Relaxed structures from a DFT study of Rh(acac)3 adsorbed on Si-terminated MnP-type RhSi(011) (axes b < a < c)

They can include metastable forms and reference structures, such as a clean host or a free molecule. Learned potentials proposed many of the starting structures, and made any amorphous part.

A slab (C15H21O6Rh49Si48), relaxed in rev-vdW-DF2 with the first 48 atoms held:
139
Lattice="13.2151 0 0 -5.5688 11.9845 0 0 0 27.5" pbc="T T F"
Si 12.645 1.027 6
Si 5.431 1.414 6
Si 7.949 4.023 6
Si 0.735 4.41 6
Si 3.253 7.019 6
Si 9.255 7.406 6
Si -1.443 10.016 6
Si 4.559 10.403 6
Rh 10.353 0.718 6.726
Rh 1.421 2.201 6.726
Rh 5.657 3.714 6.726
Rh 9.94 5.197 6.726
Rh 0.961 6.71 6.726
Rh 5.244 8.194 6.726
Rh -3.735 9.707 6.726
Rh 0.548 11.19 6.726
Rh 3.475 0.243 6.992
Rh 7.711 1.756 6.992
Rh -1.221 3.239 6.992
Rh 3.015 4.752 6.992
Rh 7.298 6.235 6.992
Rh -1.681 7.748 6.992
Rh 2.602 9.231 6.992
Rh 6.838 10.744 6.992
Si 3.701 2.543 7.718
Si 9.702 2.93 7.718
Si -0.995 5.539 7.718
Si 5.006 5.926 7.718
Si 7.524 8.535 7.718
Si 0.31 8.922 7.718
Si 2.828 11.531 7.718
Si -4.386 11.918 7.718
Si 0.161 2.173 8.795
Si 6.162 2.559 8.795
Si 8.68 5.169 8.795
Si 1.466 5.556 8.795
Si 3.984 8.165 8.795
Si -3.23 8.552 8.795
Si -0.712 11.161 8.795
Si 5.289 11.548 8.795
Rh 6.848 0.35 9.521
Rh 11.084 1.863 9.521
Rh 2.152 3.346 9.521
Rh 6.388 4.859 9.521
Rh -2.544 6.343 9.521
Rh 1.692 7.856 9.521
Rh 5.975 9.339 9.521
Rh -3.004 10.852 9.521
Rh 8.44 2.921 9.725
Rh -0.47 4.389 9.734
Rh 3.742 5.932 9.692
Rh 8.048 7.39 9.729
Rh -0.952 8.915 9.733
Rh 3.357 10.385 9.731
Rh 7.575 11.911 9.74
Rh 4.245 1.417 9.771
Si 4.421 3.739 10.431
Si 9.135 0.708 10.464
Si 1.933 1.082 10.527
Si 10.451 4.075 10.48
Si -0.273 6.698 10.474
Si 5.754 7.076 10.48
Si 8.244 9.7 10.493
Si 1.06 10.062 10.464
Si 2.301 6.766 11.642
Si 5.59 0.411 11.661
Si 11.735 0.781 11.675
Si 0.944 3.424 11.702
Si 6.972 3.785 11.676
Si 9.415 6.441 11.662
Si 4.779 9.416 11.69
Si -2.402 9.787 11.679
Rh 3.014 4.565 12.137
Rh 7.712 1.561 12.215
Rh 7.112 6.133 12.235
Rh 2.446 9.131 12.229
Rh 3.29 0.142 12.297
Rh -1.376 3.156 12.268
Rh -1.694 7.561 12.256
Rh 6.845 10.553 12.284
Rh 4.967 2.547 12.445
Rh 9.223 4.144 12.493
Rh 0.313 5.615 12.489
Rh 4.523 7.126 12.467
Rh 8.827 8.605 12.497
Rh -0.157 10.125 12.495
Rh 4.151 11.61 12.486
Rh 0.732 1.18 12.553
Si 9.939 1.935 13.015
Si -1.995 5.33 13.031
Si 0.544 7.915 13.031
Si 1.851 11.304 12.982
Si 5.189 4.907 13.13
Si -4.153 10.92 13.098
Si 2.728 2.404 13.246
Si 6.539 8.268 13.172
C 4.952 2.863 14.653
O 5.32 4.272 14.765
H 6.99 2.205 14.947
H 4.467 10.161 14.922
H 5.767 0.91 14.98
H 9.004 7.638 14.989
C 3.527 2.608 15.121
H 2.993 9.165 15.185
C 5.977 1.947 15.285
H 3.393 1.558 15.431
O 4.196 7.014 15.517
C 4.83 8.12 15.532
C 6.26 8.255 15.541
C 4.01 9.369 15.539
H 0.665 3.669 15.601
H 6.63 9.282 15.612
H 1.152 2.02 16.045
C 2.752 3.485 15.977
C 7.175 7.258 16.022
C 8.638 7.576 16.036
C 1.329 3.083 16.26
H 5.932 2.011 16.383
O 3.086 4.616 16.448
O 6.851 6.098 16.43
Rh 4.965 5.392 16.45
H 8.827 8.558 16.494
H 9.198 6.792 16.559
H 3.967 9.73 16.583
H 1.068 3.321 17.3
O 5.632 3.861 17.548
O 4.575 6.559 18.045
C 5.773 3.923 18.82
H 7.375 2.517 18.996
H 5.763 1.805 19.154
C 4.864 6.218 19.245
C 6.374 2.678 19.423
C 5.43 5.001 19.65
H 5.107 8.188 20.046
H 3.473 7.529 20.21
C 4.541 7.273 20.272
H 6.452 2.745 20.514
H 5.617 4.877 20.715
H 4.778 6.944 21.29

A slab (C15H21O6Rh49Si48), relaxed in rev-vdW-DF2 with the first 48 atoms held:
139
Lattice="13.2151 0 0 -5.5688 11.9845 0 0 0 27.5" pbc="T T F"
Si 12.645 1.027 6
Si 5.431 1.414 6
Si 7.949 4.023 6
Si 0.735 4.41 6
Si 3.253 7.019 6
Si 9.255 7.406 6
Si -1.443 10.016 6
Si 4.559 10.403 6
Rh 10.353 0.718 6.726
Rh 1.421 2.201 6.726
Rh 5.657 3.714 6.726
Rh 9.94 5.197 6.726
Rh 0.961 6.71 6.726
Rh 5.244 8.194 6.726
Rh -3.735 9.707 6.726
Rh 0.548 11.19 6.726
Rh 3.475 0.243 6.992
Rh 7.711 1.756 6.992
Rh -1.221 3.239 6.992
Rh 3.015 4.752 6.992
Rh 7.298 6.235 6.992
Rh -1.681 7.748 6.992
Rh 2.602 9.231 6.992
Rh 6.838 10.744 6.992
Si 3.701 2.543 7.718
Si 9.702 2.93 7.718
Si -0.995 5.539 7.718
Si 5.006 5.926 7.718
Si 7.524 8.535 7.718
Si 0.31 8.922 7.718
Si 2.828 11.531 7.718
Si -4.386 11.918 7.718
Si 0.161 2.173 8.795
Si 6.162 2.559 8.795
Si 8.68 5.169 8.795
Si 1.466 5.556 8.795
Si 3.984 8.165 8.795
Si -3.23 8.552 8.795
Si -0.712 11.161 8.795
Si 5.289 11.548 8.795
Rh 6.848 0.35 9.521
Rh 11.084 1.863 9.521
Rh 2.152 3.346 9.521
Rh 6.388 4.859 9.521
Rh -2.544 6.343 9.521
Rh 1.692 7.856 9.521
Rh 5.975 9.339 9.521
Rh -3.004 10.852 9.521
Rh 4.22 1.396 9.729
Rh 8.442 2.92 9.734
Rh -0.47 4.394 9.735
Rh 3.749 5.918 9.736
Rh 8.047 7.383 9.728
Rh -0.952 8.915 9.73
Rh 3.355 10.386 9.729
Rh 7.567 11.911 9.71
Si 9.124 0.702 10.485
Si 1.925 1.076 10.489
Si 4.429 3.705 10.486
Si 10.45 4.075 10.475
Si -0.27 6.705 10.476
Si 5.765 7.078 10.492
Si 8.252 9.706 10.466
Si 1.057 10.076 10.463
Si 5.601 0.469 11.657
Si 11.72 0.788 11.661
Si 0.93 3.453 11.672
Si 7.008 3.806 11.67
Si 9.423 6.446 11.664
Si 2.322 6.783 11.658
Si 4.785 9.444 11.68
Si -2.431 9.8 11.693
Rh 2.445 9.159 12.232
Rh 6.863 10.579 12.214
Rh 3.307 0.164 12.258
Rh 7.705 1.58 12.262
Rh -1.372 3.158 12.264
Rh 3.021 4.58 12.278
Rh 7.123 6.172 12.298
Rh -1.689 7.577 12.254
Rh 8.816 8.603 12.445
Rh 0.719 1.151 12.515
Rh 5.016 2.643 12.506
Rh 9.237 4.162 12.503
Rh 0.326 5.64 12.499
Rh 4.546 7.176 12.493
Rh -0.166 10.149 12.477
Rh 4.145 11.613 12.517
Si 9.934 1.948 12.996
Si 2.708 2.336 13.05
Si -1.974 5.337 12.999
Si 0.544 7.948 13.018
Si 1.83 11.331 13.019
Si 5.249 4.95 13.062
Si 6.557 8.379 13.219
Si -4.186 10.909 13.217
H 3.788 7.648 14.494
H -1.561 11.827 14.6
O 6.271 8.839 15.023
O -3.933 10.548 15.052
C 5.016 9.138 15.447
C 4.067 8.005 15.521
C -2.691 10.254 15.522
H 9.97 5.797 15.647
C -1.744 11.39 15.606
H 11.084 1.652 15.678
C 4.647 10.43 15.759
H 9.44 0.976 15.927
C -2.344 8.975 15.888
H 3.579 10.602 15.906
H -1.601 6.435 15.977
H 4.541 7.156 16.034
H 3.134 8.293 16.021
H -0.785 11.083 16.041
C 5.499 11.533 16.044
C -3.214 7.874 16.123
H -1.282 8.794 16.063
H 3.366 0.205 16.211
C 10.488 0.919 16.244
C -2.656 6.489 16.271
O 8.747 7.967 16.341
Rh 7.754 9.713 16.306
O 6.752 11.451 16.291
H 10.57 1.192 17.31
H -2.77 6.159 17.316
O 6.499 8.913 17.658
O -4.267 10.569 17.681
C 6.597 9.15 18.913
C -4.565 10.593 18.926
H 1.905 0.48 19.431
H 4.537 8.817 19.386
C 7.568 9.944 19.541
H 5.571 7.394 19.58
H -2.583 11.07 19.584
C 5.525 8.482 19.735
C -3.613 11.415 19.758
H 7.481 10.057 20.62
H 5.627 8.701 20.804
H -3.844 11.357 20.827

A slab (C15H21O6Rh49Si48), relaxed in rev-vdW-DF2 with the first 48 atoms held:
139
Lattice="13.2151 0 0 -5.5688 11.9845 0 0 0 27.5" pbc="T T F"
Si 12.645 1.027 6
Si 5.431 1.414 6
Si 7.949 4.023 6
Si 0.735 4.41 6
Si 3.253 7.019 6
Si 9.255 7.406 6
Si -1.443 10.016 6
Si 4.559 10.403 6
Rh 10.353 0.718 6.726
Rh 1.421 2.201 6.726
Rh 5.657 3.714 6.726
Rh 9.94 5.197 6.726
Rh 0.961 6.71 6.726
Rh 5.244 8.194 6.726
Rh -3.735 9.707 6.726
Rh 0.548 11.19 6.726
Rh 3.475 0.243 6.992
Rh 7.711 1.756 6.992
Rh -1.221 3.239 6.992
Rh 3.015 4.752 6.992
Rh 7.298 6.235 6.992
Rh -1.681 7.748 6.992
Rh 2.602 9.231 6.992
Rh 6.838 10.744 6.992
Si 3.701 2.543 7.718
Si 9.702 2.93 7.718
Si -0.995 5.539 7.718
Si 5.006 5.926 7.718
Si 7.524 8.535 7.718
Si 0.31 8.922 7.718
Si 2.828 11.531 7.718
Si -4.386 11.918 7.718
Si 0.161 2.173 8.795
Si 6.162 2.559 8.795
Si 8.68 5.169 8.795
Si 1.466 5.556 8.795
Si 3.984 8.165 8.795
Si -3.23 8.552 8.795
Si -0.712 11.161 8.795
Si 5.289 11.548 8.795
Rh 6.848 0.35 9.521
Rh 11.084 1.863 9.521
Rh 2.152 3.346 9.521
Rh 6.388 4.859 9.521
Rh -2.544 6.343 9.521
Rh 1.692 7.856 9.521
Rh 5.975 9.339 9.521
Rh -3.004 10.852 9.521
Rh 4.222 1.39 9.719
Rh 8.442 2.923 9.726
Rh -0.473 4.386 9.728
Rh 8.049 7.385 9.731
Rh -0.952 8.909 9.731
Rh 3.351 10.383 9.735
Rh 7.572 11.911 9.737
Rh 3.74 5.911 9.762
Si 9.129 0.712 10.47
Si 1.935 1.086 10.484
Si 4.428 3.71 10.466
Si 10.445 4.081 10.482
Si -0.275 6.699 10.467
Si 5.782 7.061 10.46
Si 8.251 9.695 10.482
Si 1.056 10.062 10.477
Si 5.609 0.449 11.647
Si 2.301 6.785 11.643
Si 11.718 0.797 11.668
Si 0.942 3.424 11.667
Si 6.992 3.815 11.687
Si 9.422 6.455 11.666
Si 4.753 9.453 11.67
Si -2.382 9.777 11.665
Rh 3.308 0.163 12.248
Rh 7.711 1.588 12.237
Rh -1.376 3.166 12.258
Rh 2.97 4.569 12.329
Rh 7.127 6.149 12.28
Rh -1.688 7.568 12.269
Rh 2.451 9.146 12.268
Rh 6.836 10.565 12.271
Rh 5.02 2.625 12.409
Rh 4.529 7.139 12.414
Rh 0.731 1.178 12.5
Rh 9.23 4.161 12.508
Rh 0.312 5.63 12.467
Rh 8.836 8.633 12.5
Rh -0.152 10.156 12.508
Rh 4.15 11.633 12.491
Si 9.941 1.952 13.035
Si -1.995 5.339 13.034
Si 0.536 7.947 13.015
Si -4.152 10.945 13.027
Si 1.857 11.33 12.973
Si 6.523 8.312 13.055
Si 2.771 2.312 13.195
Si 5.249 4.907 13.229
C 2.921 4.443 14.52
O 2.867 2.988 14.794
H 0.788 4.667 14.894
H 4.159 6.152 14.871
C 4.252 5.049 14.969
H 1.752 6.177 15.028
C 1.748 5.096 15.225
H -2.489 9.428 15.267
H 7.66 1.096 15.497
H 1.916 11.327 15.863
H -3.932 10.194 16.019
H -0.249 10.411 16.01
C 7.162 0.356 16.139
C 5.67 0.526 16.071
O 5.289 1.752 16.064
C -2.849 10.047 16.105
C -2.137 11.373 16.145
C -0.736 11.385 16.074
O 2.657 0.408 16.286
C 4.78 4.827 16.31
H 1.823 4.937 16.316
H 6.85 5.279 16.32
H 5.827 6.722 16.382
Rh 3.426 2.219 16.634
C 5.923 5.693 16.755
H -2.643 9.495 17.037
O 4.367 3.966 17.133
H 7.476 0.55 17.179
O 1.573 2.722 17.218
H -0.94 2.13 17.786
H 6.011 5.679 17.848
H -0.526 3.755 18.346
O 4.002 1.506 18.405
C 1.104 2.364 18.352
C -0.356 2.685 18.536
C 3.171 1.364 19.374
C 1.818 1.729 19.384
H -0.715 2.429 19.539
H 1.264 1.51 20.295
H -1.379 11.728 20.331
C 3.784 0.731 20.597
H 4.627 1.345 20.943
H 3.058 0.619 21.41

A slab (C15H21O6Rh49Si48), relaxed in rev-vdW-DF2 with the first 48 atoms held:
139
Lattice="13.2151 0 0 -5.5688 11.9845 0 0 0 27.5" pbc="T T F"
Si 12.645 1.027 6
Si 5.431 1.414 6
Si 7.949 4.023 6
Si 0.735 4.41 6
Si 3.253 7.019 6
Si 9.255 7.406 6
Si -1.443 10.016 6
Si 4.559 10.403 6
Rh 10.353 0.718 6.726
Rh 1.421 2.201 6.726
Rh 5.657 3.714 6.726
Rh 9.94 5.197 6.726
Rh 0.961 6.71 6.726
Rh 5.244 8.194 6.726
Rh -3.735 9.707 6.726
Rh 0.548 11.19 6.726
Rh 3.475 0.243 6.992
Rh 7.711 1.756 6.992
Rh -1.221 3.239 6.992
Rh 3.015 4.752 6.992
Rh 7.298 6.235 6.992
Rh -1.681 7.748 6.992
Rh 2.602 9.231 6.992
Rh 6.838 10.744 6.992
Si 3.701 2.543 7.718
Si 9.702 2.93 7.718
Si -0.995 5.539 7.718
Si 5.006 5.926 7.718
Si 7.524 8.535 7.718
Si 0.31 8.922 7.718
Si 2.828 11.531 7.718
Si -4.386 11.918 7.718
Si 0.161 2.173 8.795
Si 6.162 2.559 8.795
Si 8.68 5.169 8.795
Si 1.466 5.556 8.795
Si 3.984 8.165 8.795
Si -3.23 8.552 8.795
Si -0.712 11.161 8.795
Si 5.289 11.548 8.795
Rh 6.848 0.35 9.521
Rh 11.084 1.863 9.521
Rh 2.152 3.346 9.521
Rh 6.388 4.859 9.521
Rh -2.544 6.343 9.521
Rh 1.692 7.856 9.521
Rh 5.975 9.339 9.521
Rh -3.004 10.852 9.521
Rh 4.228 1.397 9.728
Rh 8.44 2.923 9.71
Rh -0.476 4.392 9.729
Rh 3.746 5.916 9.734
Rh 8.049 7.39 9.735
Rh -0.947 8.914 9.736
Rh 3.351 10.379 9.728
Rh 7.567 11.912 9.73
Si 9.124 0.718 10.466
Si 1.93 1.088 10.463
Si 4.429 3.698 10.486
Si 10.444 4.072 10.489
Si -0.267 6.701 10.486
Si 5.755 7.071 10.474
Si 8.249 9.7 10.476
Si 1.069 10.074 10.492
Si 5.658 0.456 11.679
Si 11.658 0.812 11.693
Si 0.906 3.465 11.657
Si 7.024 3.784 11.661
Si 9.45 6.449 11.672
Si 2.312 6.802 11.67
Si 4.727 9.441 11.664
Si -2.373 9.778 11.657
Rh 3.318 0.17 12.232
Rh 7.736 1.591 12.216
Rh -1.388 3.161 12.257
Rh 3.01 4.576 12.263
Rh 7.147 6.154 12.264
Rh -1.675 7.576 12.278
Rh 2.427 9.168 12.297
Rh 6.83 10.573 12.253
Rh 4.121 11.599 12.444
Rh 0.707 1.161 12.477
Rh 5.017 2.625 12.517
Rh 9.238 4.146 12.514
Rh 0.321 5.639 12.506
Rh 4.541 7.157 12.503
Rh 8.845 8.635 12.498
Rh -0.149 10.173 12.495
Si 2.704 2.342 13.021
Si 5.239 4.943 12.999
Si -1.988 5.332 13.049
Si 6.546 8.332 12.996
Si -4.152 10.943 13.016
Si 0.553 7.946 13.062
Si 9.905 1.92 13.217
Si 1.863 11.375 13.217
H -0.947 10.729 14.467
H -0.705 2.891 14.624
O 10.165 1.561 15.047
O 1.586 11.837 15.027
C 5.905 0.156 15.458
C 11.413 1.271 15.507
C -0.628 11.02 15.505
C -0.868 2.416 15.614
H 6.437 4.634 15.669
H 5.317 8.777 15.655
C 5.547 1.446 15.792
H 4.481 1.625 15.942
H 6.963 9.436 15.938
C 6.202 11.973 15.853
H 0.102 2.106 16.024
H 4.792 3.979 15.961
H -0.157 10.136 15.956
H -1.541 11.297 16.048
H 7.266 11.797 16.022
C 6.409 2.541 16.079
C 5.342 10.865 16.087
C 5.913 9.487 16.25
Rh 8.65 0.7 16.306
O 7.658 2.444 16.331
H -1.327 3.186 16.256
C 5.845 3.919 16.263
O 4.084 10.944 16.299
H 5.948 4.216 17.319
H 5.823 9.18 17.305
O 9.869 1.511 17.68
O 1.848 11.84 17.655
C 9.689 1.355 18.938
C 2.065 11.899 18.915
H 11.721 1.742 19.492
H 1.104 10.065 19.45
H 0.049 11.486 19.506
C 8.673 0.609 19.555
H 10.654 3.151 19.586
C 1.063 11.127 19.735
C 10.712 2.071 19.783
H 8.691 0.567 20.642
H 1.249 11.222 20.811
H 10.563 1.889 20.853
